Relaxed surfaces of AsSn4 (R-3m)

Miller indices refer to the conventional cell with roughly a = 4.2 Å, c = 26.2 Å. A slab's termination, or an adsorbate's site, needn't be the most stable one. Unless it was free, the lattice is the bulk crystal's, which may come from another functional.

A (01-15) slab (5 As and 20 Sn atoms), relaxed in r2SCAN:
25
Lattice="4.2043 0 0 2.1022 10.702 0 0 0 26.4754" pbc="T T F"
Sn 6.295 10.676 6.573
As 2.094 6.359 7.243
Sn 4.201 8.309 7.318
Sn 2.093 1.918 7.39
Sn 4.2 4.36 7.512
Sn 4.2 0.222 9.545
Sn 2.099 6.502 9.981
Sn 4.197 8.875 10.245
As 4.202 4.468 10.307
Sn 2.097 2.472 10.377
Sn 4.203 4.479 13.135
Sn 4.204 8.825 13.12
As 2.102 2.444 13.238
Sn 4.206 0.408 13.34
Sn 2.102 6.764 13.356
Sn 2.107 2.415 16.098
As 4.207 0.419 16.169
Sn 2.11 6.714 16.231
Sn 4.208 9.087 16.494
Sn 4.209 4.665 16.931
Sn 4.209 0.527 18.964
Sn 2.111 2.969 19.085
Sn 2.106 7.281 19.157
As 4.213 9.23 19.233
Sn 4.216 4.913 19.903

A (01-18) slab (6 As and 24 Sn atoms), relaxed in r2SCAN with the first 10 atoms held:
30
Lattice="4.2043 0 0 0 13.1142 0 0 0 28.3032" pbc="T T F"
Sn 0 8.868 12.035
Sn 2.102 10.875 12.44
Sn 0 0.001 13.102
As 2.102 1.966 13.461
Sn 0 3.932 13.821
Sn 2.102 6.172 14.482
Sn 0 8.179 14.888
Sn 2.102 10.419 15.549
As 0 12.385 15.909
Sn 2.102 1.236 16.268
Sn 0 1.213 6.759
Sn 2.102 2.982 7.725
Sn 0 5.169 8.316
As 2.102 7.277 8.54
Sn 0 9.11 9.09
Sn 0 0.506 9.623
Sn 2.102 11.542 9.607
Sn 2.102 2.616 10.67
As 0 4.596 11.081
Sn 2.102 6.612 11.193
Sn 2.102 5.479 17.281
Sn 0 3.345 17.423
Sn 0 7.691 18.072
As 2.102 9.784 18.373
Sn 0 11.736 18.647
Sn 2.102 0.98 19.289
Sn 2.102 5.093 20.229
Sn 0 2.724 20.349
As 0 7.11 20.759
Sn 2.102 8.937 21.045

A (01-12) slab (4 As and 16 Sn atoms), relaxed in r2SCAN with the first 8 atoms held:
20
Lattice="4.2043 0 0 0 9.1433 0 0 0 27.6812" pbc="T T F"
As 0 7.21 11.399
Sn 2.102 5.357 12.148
Sn 0 3.111 12.788
Sn 2.102 1.199 13.52
Sn 0 8.096 14.161
As 2.102 6.243 14.909
Sn 0 4.391 15.658
Sn 2.102 2.144 16.298
Sn 0 0.749 7.35
As 2.102 8.164 7.938
Sn 0 6.215 8.758
Sn 2.102 4.108 9.442
Sn 0 2.2 9.953
Sn 2.102 8.995 10.538
Sn 0 0.362 17.543
Sn 2.102 7.088 17.636
As 0 5.297 18.234
Sn 2.102 3.43 18.978
Sn 2.102 8.627 20.2
Sn 0 1.505 20.301

A (11-23) slab (6 As and 24 Sn atoms), relaxed in r2SCAN with the first 12 atoms held:
30
Lattice="7.2821 0 0 -1.2137 9.0624 0 0 0 26.1807" pbc="T T F"
Sn 1.214 6.543 10.861
As 6.068 8.087 11.23
Sn 4.855 0.569 11.598
Sn 2.427 2.51 12.061
Sn 0 4.114 12.443
Sn 4.855 6.055 12.906
As 2.427 7.599 13.274
Sn 1.214 0.081 13.643
Sn 6.068 2.022 14.106
Sn 3.641 3.626 14.488
Sn 1.214 5.568 14.951
As 6.068 7.112 15.319
As 5.911 8.914 7.178
Sn 5.021 1.38 7.836
Sn 2.29 3.249 7.92
Sn 0.141 5.17 8.461
Sn 4.965 7.029 8.833
Sn 1.156 0.857 9.281
As 2.431 8.582 9.369
Sn 6.137 3.077 9.986
Sn 3.55 4.535 10.211
Sn 3.717 8.732 15.453
Sn 2.735 1.786 16.697
Sn 4.562 5.209 16.789
Sn -0.307 2.503 16.888
As 2.171 6.364 17.378
Sn -0.253 8.527 17.565
Sn 5.294 0.372 18.346
Sn 1.514 4.056 18.663
Sn 4.472 3.152 18.979
